Relaxed surfaces of NaHgAs (P-62m)

Miller indices refer to the conventional cell with roughly a = 7.3 Å, c = 4.4 Å. A slab's termination, or an adsorbate's site, needn't be the most stable one. Unless it was free, the lattice is the bulk crystal's, which may come from another functional.

A (10-11) slab (18 As, 18 Hg and 18 Na atoms), relaxed in r2SCAN+rVV10 with the first 20 atoms held:
54
Lattice="8.4718 0 0 2.2695 13.1039 0 0 0 25.6043" pbc="T T F"
Hg 1.442 2.822 11.005
Hg 6.813 9.374 11.005
Na 4.692 3.886 11.31
Na 10.063 10.438 11.31
Hg 6.813 6.165 11.964
Hg 3.712 12.717 11.964
As 7.64 3.616 12.203
As 4.539 10.168 12.203
As 3.404 1.611 12.802
Na 1.591 5.443 12.802
As 8.775 8.163 12.802
Na 6.961 11.995 12.802
As 4.539 6.158 13.401
As 9.91 12.71 13.401
Hg 6.194 1.862 13.64
Hg 3.093 8.414 13.64
Na 0.829 2.057 14.295
Na 6.2 8.609 14.295
Hg 3.712 3.896 14.6
Hg 9.082 10.448 14.6
Na 2.403 2.63 7.576
Na 7.881 9.383 7.689
Hg 7.407 1.49 8.148
As 5.19 2.667 8.209
As 2.384 9.133 8.177
Hg 9.975 11.516 8.64
Hg 4.822 5.328 8.79
As 1.097 0.468 9.07
Na 4.618 10.842 9.146
Hg 9.446 7.218 9.216
Na 7.774 4.386 9.282
As 2.267 4.922 9.442
As 6.683 7.149 9.378
As 7.461 11.651 9.596
Hg 4.21 0.992 10.154
Na 3.795 7.658 10.596
Na 7.113 0.864 10.927
Na 4.103 11.501 14.746
Na 6.787 4.978 14.93
Hg 8.682 7.203 15.432
As 1.509 4.781 15.98
As 6.955 11.144 16.132
As 5.526 2.579 16.245
Na 6.955 0.015 16.334
Hg 3.716 0.449 16.384
Na 3.954 6.484 16.432
As 2.686 9.264 16.57
Hg 8.146 3.031 16.792
Hg 5.37 9.118 17.009
As 6.849 7.008 17.305
Hg 3.141 11.579 17.504
As 1.369 0.942 17.563
Na 3.108 3.233 17.911
Na 8.526 9.311 17.949

A (10-11) slab (9 As, 9 Hg and 9 Na atoms), relaxed in r2SCAN+rVV10 with the first 11 atoms held:
27
Lattice="7.2488 0 0 3.6244 7.6574 0 0 0 25.2994" pbc="T T F"
Na 9.368 6.776 10.7
Hg 5.315 2.511 11.005
Na 5.744 5.903 11.31
Hg 0.967 1.138 11.964
As 3.624 0.795 12.203
Na 3.01 3.766 12.802
As 7.249 3.766 12.802
As 3.624 6.737 13.401
Hg 8.216 6.395 13.64
Na 5.744 1.63 14.295
Hg 5.315 5.022 14.6
Na 5.532 3.267 7.451
Hg 8.778 7.347 7.944
As 6.993 5.607 8.207
As 7.073 1.165 8.701
Hg 4.486 6.369 8.651
Na 2.766 1.209 9.248
As 3.536 4.031 9.508
Hg 8.143 4.113 10.2
Na 2.004 0.789 15.083
As 3.643 3.31 15.943
As 7.291 6.123 16.172
Hg 8.273 3.547 16.295
Na 3.098 6.269 16.42
Hg 4.75 0.987 16.88
As 7.282 1.393 17.415
Na 5.732 3.905 17.916

A (20-21) slab (15 As, 15 Hg and 15 Na atoms), relaxed in r2SCAN+rVV10 with the first 15 atoms held:
45
Lattice="7.2488 0 0 3.6244 10.785 0 0 0 26.7382" pbc="T T F"
Na 3.01 5.348 11.238
As 7.249 5.348 11.238
Hg 0.967 2.591 11.324
As 3.624 2.347 11.664
Na 5.744 10.431 11.671
Hg 5.315 7.131 12.515
As 7.249 1.129 13.365
Na 5.744 3.831 13.358
Hg 4.591 0.886 13.705
Na 3.01 8.914 13.791
As 7.249 8.914 13.791
Hg 8.216 6.156 13.876
Na 2.12 3.211 14.224
As 3.624 5.913 14.216
Hg 5.315 10.696 15.067
Hg 10.611 10.49 7.382
As 3.872 4.726 7.608
Na 2.734 7.428 7.764
Hg 1.598 4.004 8.267
Na 6.328 6.091 8.385
As 7.659 9.283 8.4
Na 3.131 1.335 8.472
As 7.154 2.238 8.894
Hg 5.267 8.933 9.072
Hg 4.949 3.554 9.693
Hg 8.195 7.655 10.392
Na 5.732 0.197 10.756
As 3.583 8.375 10.873
Na 5.741 7.427 15.824
As 7.259 4.713 15.938
As 3.622 1.584 16.242
Na 6.545 1.601 16.296
Hg 4.553 4.441 16.292
Hg 8.251 9.454 16.399
Na 9.464 6.726 16.847
As 3.691 9.41 16.799
Hg 1.611 3.116 17.435
Na 5.791 10.745 18.433
As 3.762 5.137 18.834
Hg 5.409 7.109 18.775
As 7.593 8.375 18.792
Hg 5.635 3.476 19.206
Na 9.597 10.589 19.207
As 7.765 2.272 19.67
Na 8.209 5.418 19.737

A (21-31) slab (30 As, 30 Hg and 30 Na atoms), relaxed in r2SCAN+rVV10 with the first 36 atoms held:
90
Lattice="11.3777 0 0 -2.1412 16.8078 0 0 0 25.2601" pbc="T T F"
Hg 6.305 3.934 10.609
Hg 5.234 12.338 10.609
Hg 2.925 8.293 10.749
Hg 1.855 16.697 10.749
As 0 3.126 10.888
As -1.071 11.53 10.888
As 3.999 5.618 11.236
As 2.928 14.022 11.236
Hg 1.077 5.556 11.306
Hg 0.006 13.96 11.306
Na 9.296 5.303 11.59
As 7.998 8.11 11.584
Na 8.226 13.707 11.59
As 6.927 16.514 11.584
Na 0.731 0.247 11.748
Na -0.339 8.651 11.748
Na 6.42 1.043 12.456
Na 5.349 9.446 12.456
Hg 9.685 2.076 12.696
Hg 8.614 10.48 12.696
Hg 6.305 6.436 12.836
Hg 5.234 14.84 12.836
As 3.38 1.269 12.975
As 2.309 9.673 12.975
As 7.379 3.761 13.323
As 6.308 12.165 13.323
Hg 4.457 3.698 13.393
Hg 3.386 12.102 13.393
Na 1.298 3.446 13.677
As 0 6.252 13.67
Na 0.228 11.85 13.677
As -1.071 14.656 13.67
Na 3.04 6.794 13.835
Na 1.97 15.198 13.835
Na 8.729 7.589 14.543
Na 7.659 15.993 14.543
As 2.07 3.177 6.963
Na 3.603 0.634 7.507
Na 4.334 12.253 7.585
Na 5.009 3.834 7.661
Na 10.576 4.36 8.094
Hg 1.994 5.366 8.189
Hg 1.813 13.977 8.272
Na 9.714 13.053 8.365
As 7.714 4.891 8.522
As 6.774 13.464 8.631
Hg 1.016 1.687 8.856
Hg 8.842 7.13 9.01
Hg -1.212 9.544 9.001
As -0.539 15.84 9.087
As 0.89 7.376 9.284
Hg 8.173 15.557 9.327
As 5.682 1.489 9.395
As 4.507 10.021 9.428
Na 5.786 7.28 9.513
Na 4.866 15.614 9.521
Na 7.417 10.553 9.642
Na 8.616 2.047 9.685
Na 1.938 11.263 10.394
Na 3.152 2.934 10.496
Hg 9.623 4.599 14.75
Hg 1.991 0.007 14.873
Hg 0.678 8.607 14.929
Hg 8.389 13.099 14.982
As 4.593 16.106 15.18
Hg 7.486 1.843 15.33
As 9.635 10.491 15.263
As 5.76 7.633 15.429
Na 4.153 10.095 15.414
As 10.837 1.797 15.743
Hg 7.277 9.688 15.765
Na 4.687 1.641 15.871
As 3.643 4.523 15.934
As 2.535 12.791 16.002
Na 5.425 13.462 16.105
Hg 1.88 2.695 16.4
Na 6.537 5.007 16.528
Na 0.73 5.586 16.538
Hg 3.528 7.326 16.778
Na -0.519 12.952 16.798
Hg 2.45 15.357 16.8
Hg 1.746 10.672 17.11
As 9.873 3.531 17.207
Hg -1.619 15.75 17.423
As 8.004 13.994 17.451
As 2.707 0.223 17.559
Hg 9.268 7.119 17.571
As 1.259 8.261 17.604
Na 6.479 16.662 17.647
As 7.734 2.715 17.813

A (30-31) slab (18 As, 18 Hg and 18 Na atoms), relaxed in r2SCAN+rVV10 with the first 23 atoms held:
54
Lattice="7.2488 0 0 3.6244 14.5757 0 0 0 26.6316" pbc="T T F"
Na 2.12 7.517 11.187
Hg 4.591 9.897 11.291
Hg 5.315 0 11.668
As 3.624 4.859 11.668
As 7.249 9.717 11.668
Hg 8.216 4.679 12.044
Na 5.744 7.059 12.148
Na 3.01 1.979 12.612
As 7.249 1.979 12.612
Na 9.368 11.474 13.076
Hg 4.591 13.854 13.179
Hg 5.315 3.957 13.556
As 3.624 8.816 13.556
As 7.249 13.674 13.556
Hg 8.216 8.636 13.933
Na 5.744 11.016 14.036
Na 3.01 5.936 14.5
As 7.249 5.936 14.5
Na 5.744 0.856 14.964
Hg 0.967 3.236 15.068
As 3.624 3.056 15.445
Hg 5.315 7.915 15.445
As 3.624 12.773 15.445
As 0.492 0.68 6.962
Na 6.731 13.676 7.038
As 7.865 10.98 7.328
Na 3.196 12.294 7.422
Na 8.322 7.965 7.916
Hg 5.535 0.714 8.103
Hg 5.694 10.066 8.102
As 3.74 8.71 8.908
Na 1.77 3.059 8.971
Hg 5.364 6.738 9.255
Hg 4.738 14.278 9.278
As 7.539 5.508 9.529
As 3.633 0.859 9.748
Hg 8.796 10.827 9.789
Na 5.593 3.308 10.251
Na 6.632 12.545 10.902
As 3.598 12.596 10.903
Na 2.094 0.568 15.608
Hg 8.24 12.166 15.646
As 6.973 10.024 16.583
Na 3.874 10.157 16.715
Na 5.509 5.016 16.81
Hg 8.852 8.331 16.997
Hg 5.694 12.688 17.255
Hg 4.39 1.68 17.541
As 6.968 2.586 17.538
Na 2.015 4.843 17.515
As 3.795 7.266 17.606
Na 9.921 13.904 18.086
Hg 1.516 1.241 18.632
As 7.034 14.17 18.988

A (11-21) slab (12 As, 12 Hg and 12 Na atoms), relaxed in r2SCAN+rVV10 with the first 18 atoms held:
36
Lattice="8.4718 0 0 -0.8317 8.4309 0 0 0 24.5976" pbc="T T F"
As 7.64 5.315 10.204
As 4.539 8.125 10.204
Na 5.979 2.717 10.441
Na 2.117 6.217 10.441
Hg 3.097 0.923 10.949
Hg 0.615 3.173 10.949
Na 7.487 8.262 11.127
Hg 5.366 5.922 11.507
As 3.404 3.757 11.6
As 7.64 2.198 12.997
As 1.438 7.819 12.997
Na 5.218 0.291 13.234
Na -0.223 5.221 13.234
Hg 5.366 3.428 13.743
Hg 2.884 5.677 13.743
Na 2.117 2.336 13.92
Hg 7.636 8.426 14.3
As 5.674 6.261 14.394
As 5.422 2.69 7.077
As 2.145 5.66 7.077
Na 3.875 0.146 7.46
Na -0.235 3.87 7.46
Hg 3.058 3.375 8.005
Hg 6.966 1.059 8.34
Na 5.115 5.644 8.303
Hg 0.37 7.037 8.34
As 1.164 1.284 8.852
Na 7.568 3.418 15.808
Na 2.659 7.867 15.808
As 4.515 2.159 16.065
As 1.705 4.705 16.065
Hg 6.52 0.712 16.673
Hg 0.069 6.558 16.673
Na 4.498 4.963 16.802
Hg 1.903 2.1 16.977
As 0.247 0.272 17.896

A (11-22) slab (18 As, 18 Hg and 18 Na atoms), relaxed in r2SCAN+rVV10 with the first 21 atoms held:
54
Lattice="8.4718 0 0 0 12.5553 0 0 0 27.1328" pbc="T T F"
Hg 3.924 0 11.536
Na 7.793 3.671 11.758
Na 7.793 8.884 11.758
Na 7.031 0 12.219
As 2.27 4.185 12.537
As 6.505 6.278 12.537
As 2.27 8.37 12.537
Hg 1.442 1.675 13.038
Hg 1.442 10.88 13.038
Hg 0.823 6.278 13.412
Na 4.692 2.606 13.634
Na 4.692 9.949 13.634
Na 3.93 6.278 14.095
As 3.404 0 14.413
As 7.64 2.093 14.413
As 7.64 10.463 14.413
Hg 6.813 4.603 14.914
Hg 6.813 7.953 14.914
Hg 6.194 0 15.288
Na 1.591 3.671 15.51
Na 1.591 8.884 15.51
Na 5.642 3.656 7.965
Na 5.73 8.778 7.987
As 0.088 3.871 8.136
Hg 2.419 4.954 8.131
As 0.187 8.469 8.395
Hg 7.481 6.21 8.829
As 4.509 6.236 8.934
Hg 7.79 10.67 9.519
Hg 7.798 1.674 9.616
Na 2.41 9.882 9.77
Na 2.377 2.455 9.934
As 5.28 2.071 10.399
Na 1.648 6.553 10.441
As 5.23 10.5 10.362
As 1.063 12.468 10.617
Hg 4.608 4.588 11.12
Hg 4.693 8.049 11.284
Na 0.969 0.04 15.939
As 4.62 4.178 16.502
As 4.587 8.287 16.517
As 0.3 6.18 16.594
Hg 2.975 6.197 16.872
Hg 3.533 1.863 17.238
Na 6.899 10.038 17.312
Na 7.034 2.681 17.36
Hg 3.647 10.521 17.574
Na 6.107 6.245 17.945
As 5.446 12.543 17.919
Hg 0.743 8.114 18.219
As 1.248 2.152 18.488
Hg 8.11 0.098 18.575
As 1.303 10.473 18.86
Na 2.957 0.19 19.828

A (10-10) slab (9 As, 9 Hg and 9 Na atoms), relaxed in r2SCAN+rVV10 with the first 13 atoms held:
27
Lattice="4.3848 0 0 0 7.2488 0 0 0 31.9781" pbc="T T F"
Hg 0 2.657 12.013
Na 2.192 0.615 13.688
As 2.192 3.624 13.688
Hg 0 5.558 13.688
Hg 0 2.657 15.363
As 0 0 15.78
Na 2.192 5.129 16.294
Na 2.192 1.505 17.359
As 0 3.624 17.873
Hg 0 6.282 18.29
As 2.192 0 19.965
Hg 0 1.934 19.965
Na 2.192 4.239 19.965
As 1.834 0.148 7.099
Na 2.191 4.246 7.486
Hg 4.035 1.512 7.712
Hg 0.51 6.255 9.14
As 4.359 3.653 9.426
Na 2.127 1.539 10.066
Na 2.309 5.094 11.15
As 4.339 7.239 11.576
Na 2.192 1.91 22.161
As 4.384 3.859 22.319
Hg 2.191 5.87 22.433
Hg 0 1.658 24.04
As 2.192 0.22 24.619
Na 4.384 5.514 24.819

A (10-12) slab (30 As, 30 Hg and 30 Na atoms), relaxed in r2SCAN+rVV10 with the first 36 atoms held:
90
Lattice="13.299 0 0 0 14.4976 0 0 0 25.1691" pbc="T T F"
Na 10.556 5.129 10.69
Na 10.556 12.378 10.69
As 3.421 3.624 10.86
As 3.421 10.873 10.86
Hg 3.027 6.282 10.997
Hg 3.027 13.531 10.997
Na 8.095 0.615 11.55
Hg 1.446 1.934 11.55
As 8.095 3.624 11.55
Na 8.095 7.864 11.55
Hg 1.446 9.183 11.55
As 8.095 10.873 11.55
Hg 13.164 6.282 12.102
Hg 13.164 13.531 12.102
As 12.769 3.624 12.24
As 12.769 10.873 12.24
Na 5.635 5.129 12.409
Na 5.635 12.378 12.409
Na 4.629 1.505 12.76
Na 4.629 8.754 12.76
As 10.794 0 12.93
As 10.794 7.249 12.93
Hg 10.399 2.657 13.067
Hg 10.399 9.906 13.067
As 2.169 0 13.619
Na 2.169 4.239 13.619
Hg 8.818 5.558 13.619
As 2.169 7.249 13.619
Na 2.169 11.488 13.619
Hg 8.818 12.807 13.619
Hg 7.237 2.657 14.172
Hg 7.237 9.906 14.172
As 6.843 0 14.309
As 6.843 7.249 14.309
Na 13.007 1.505 14.479
Na 13.007 8.754 14.479
As 12.519 10.968 6.774
As 11.791 3.689 7.096
Na 6.983 0.794 7.52
Hg 10.871 9.265 7.498
As 6.856 3.678 7.644
Hg 10.994 12.736 7.621
Hg 9.37 3.227 7.759
Hg 13.003 1.772 8.194
Hg 11.909 6.097 8.256
Na 4.418 5.095 8.429
Hg 7.518 6.059 8.522
Na 4.466 12.232 8.532
As 9.42 14.429 8.619
As 9.68 7.444 8.82
Na 3.125 8.667 8.828
Na 3.204 1.452 8.872
Na 0.565 11.415 9.378
Na 0.751 4.311 9.628
As 0.742 7.199 9.602
As 0.752 14.423 9.594
Hg 7.654 12.808 9.698
As 5.483 7.301 9.947
Hg 5.958 2.732 10.003
As 5.441 14.473 9.979
Hg 5.964 9.846 10.28
Na 11.197 1.454 10.451
Na 11.661 8.732 10.477
Na 12.254 5.03 14.717
Na 11.89 12.316 14.713
Hg 4.331 13.463 14.873
As 4.857 3.592 15.205
Hg 4.292 6.378 15.151
As 4.749 10.901 15.222
Hg 2.657 1.971 15.446
As 9.431 10.84 15.411
As 9.527 3.702 15.612
Na 9.591 7.919 15.58
Na 9.685 0.646 15.739
Na 7.062 5.118 16.32
Na 7.092 12.302 16.303
As 0.517 10.856 16.455
Na 5.875 1.362 16.646
As 0.867 3.563 16.583
Hg 2.819 9.552 16.575
Na 5.876 8.696 16.752
Hg 10.704 5.21 17.258
Hg 12.487 8.998 17.512
Hg 12.599 1.837 17.556
As 3.492 7.217 17.589
Na 3.433 4.302 17.655
Hg 1.073 6.34 17.74
Hg 12.628 12.766 17.674
As 11.04 0.056 18.317
As 12.005 6.814 18.711
